Relaxed crystal structures

Nb4CoP (P4/mcc), relaxed in PBE:
{"group": "P4/mcc", "cell": {"a": 6.132, "c": 5.021}, "sites": [["Nb", "8m", 0.1591, 0.3351, 0], ["Co", "2a", 0, 0, 0.25], ["P", "2c", 0.5, 0.5, 0.25]]}

MnCo4P (P3m1), relaxed in r2SCAN:
{"group": "P3m1", "cell": {"a": 3.948, "c": 4.895}, "sites": [["P", "1a", 0, 0, 0], ["Co", "1b", "1/3", "2/3", 0.1305], ["Mn", "1c", "2/3", "1/3", 0.3251], ["Co", "1a", 0, 0, 0.5069], ["Co", "1b", "1/3", "2/3", 0.6379], ["Co", "1c", "2/3", "1/3", 0.8289]]}

MnCo4P (P4/nmm), relaxed in r2SCAN:
{"group": "P4/nmm", "origin": 2, "cell": {"a": 3.887, "c": 8.679}, "sites": [["Mn", "2c", 0.25, 0.25, 0.1665], ["Co", "2a", 0.75, 0.25, 0], ["Co", "2c", 0.25, 0.25, 0.4983], ["Co", "4f", 0.75, 0.25, 0.3298], ["P", "2c", 0.25, 0.25, 0.8403]]}

Co4SiP (P4/mmm), relaxed in r2SCAN:
{"group": "P4/mmm", "cell": {"a": 3.646, "c": 5.171}, "sites": [["P", "1a", 0, 0, 0], ["Si", "1d", 0.5, 0.5, 0.5], ["Co", "4i", 0, 0.5, 0.2426]]}

MnNi4P (P3m1), relaxed in r2SCAN:
{"group": "P3m1", "cell": {"a": 3.91, "c": 5.138}, "sites": [["P", "1a", 0, 0, 0], ["Ni", "1b", "1/3", "2/3", 0.05], ["Mn", "1c", "2/3", "1/3", 0.3083], ["Ni", "1a", 0, 0, 0.5685], ["Ni", "1b", "1/3", "2/3", 0.5596], ["Ni", "1c", "2/3", "1/3", 0.8042]]}

Co4PtP (P3m1), relaxed in r2SCAN:
{"group": "P3m1", "cell": {"a": 3.929, "c": 5.241}, "sites": [["P", "1a", 0, 0, 0], ["Co", "1b", "1/3", "2/3", 0.05], ["Pt", "1c", "2/3", "1/3", 0.3103], ["Co", "1a", 0, 0, 0.5726], ["Co", "1b", "1/3", "2/3", 0.5717], ["Co", "1c", "2/3", "1/3", 0.7994]]}

MnNi4P (Pmn21), relaxed in r2SCAN:
{"group": "Pmn2_1", "cell": {"a": 4.763, "b": 4.48, "c": 6.357}, "sites": [["Mn", "2a", 0, 0.2132, 0], ["Ni", "2a", 0, 0.0277, 0.3741], ["Ni", "2a", 0, 0.7727, 0.7417], ["Ni", "4b", 0.2483, 0.7052, 0.1347], ["P", "2a", 0, 0.5278, 0.3993]]}

MnCo4P (Pmn21), relaxed in r2SCAN:
{"group": "Pmn2_1", "cell": {"a": 4.704, "b": 4.452, "c": 6.562}, "sites": [["Mn", "2a", 0, 0.2459, 0], ["Co", "2a", 0, 0.0148, 0.3749], ["Co", "2a", 0, 0.7835, 0.7548], ["Co", "4b", 0.2471, 0.7344, 0.1354], ["P", "2a", 0, 0.5144, 0.3973]]}

MnPS4 (I-4), relaxed in r2SCAN:
{"group": "I-4", "cell": {"a": 5.996, "c": 7.64}, "sites": [["Mn", "2a", 0, 0, 0], ["P", "2c", 0, 0.5, 0.25], ["S", "8g", 0.2076, 0.2973, 0.108]]}

MgCo4P (R3m), relaxed in r2SCAN:
{"group": "R3m", "cell": {"a": 4.79, "c": 10.638}, "sites": [["P", "3a", 0, 0, 0], ["Mg", "3a", 0, 0, 0.3814], ["Co", "3a", 0, 0, 0.629], ["Co", "9b", 0.5007, 0.4993, 0.5014]]}

MnCo4P (R3m), relaxed in r2SCAN:
{"group": "R3m", "cell": {"a": 4.716, "c": 10.693}, "sites": [["P", "3a", 0, 0, 0], ["Mn", "3a", 0, 0, 0.3832], ["Co", "3a", 0, 0, 0.6263], ["Co", "9b", 0.5016, 0.4984, 0.5016]]}

TiCo4P (R3m), relaxed in PBE:
{"group": "R3m", "cell": {"a": 4.74, "c": 10.611}, "sites": [["P", "3a", 0, 0, 0], ["Ti", "3a", 0, 0, 0.3785], ["Co", "3a", 0, 0, 0.6239], ["Co", "9b", 0.4987, 0.5013, 0.5]]}

MnCo4P (Cmcm), relaxed in r2SCAN:
{"group": "Cmcm", "cell": {"a": 3.565, "b": 8.199, "c": 9.16}, "sites": [["Co", "8f", 0, 0.0616, 0.1165], ["Co", "8f", 0, 0.3472, 0.0354], ["Mn", "4c", 0, 0.7682, 0.25], ["P", "4c", 0, 0.4744, 0.25]]}

CoPd4P (Cmcm), relaxed in r2SCAN:
{"group": "Cmcm", "cell": {"a": 2.98, "b": 10.46, "c": 10.949}, "sites": [["Pd", "8f", 0, 0.0643, 0.1213], ["Pd", "8f", 0, 0.3305, 0.0736], ["Co", "4c", 0, 0.7319, 0.25], ["P", "4c", 0, 0.4479, 0.25]]}
